Relaxed structures: Au2Al with In on 2 of 8 Al sites

The cell and atoms relaxed within their starting symmetry. The learned potential PET-MAD chose the sites of any additives.

The crystal (Al3Au8In), relaxed in r2SCAN:
{"group": "Pm", "cell": {"a": 6.929, "b": 3.311, "c": 8.998, "beta": 90.1}, "sites": [["Al", "1a", 0.3605, 0, 0.7266], ["Al", "1a", 0.865, 0, 0.772], ["Al", "1b", 0.6288, 0.5, 0.2855], ["Au", "1a", 0.3627, 0, 0.4346], ["Au", "1a", 0.4413, 0, 0.1175], ["Au", "1a", 0.8501, 0, 0.0646], ["Au", "1a", 0.89, 0, 0.3886], ["Au", "1b", 0.0845, 0.5, 0.6074], ["Au", "1b", 0.1502, 0.5, 0.9116], ["Au", "1b", 0.5778, 0.5, 0.8835], ["Au", "1b", 0.6524, 0.5, 0.5846], ["In", "1b", 0.1365, 0.5, 0.2236]]}
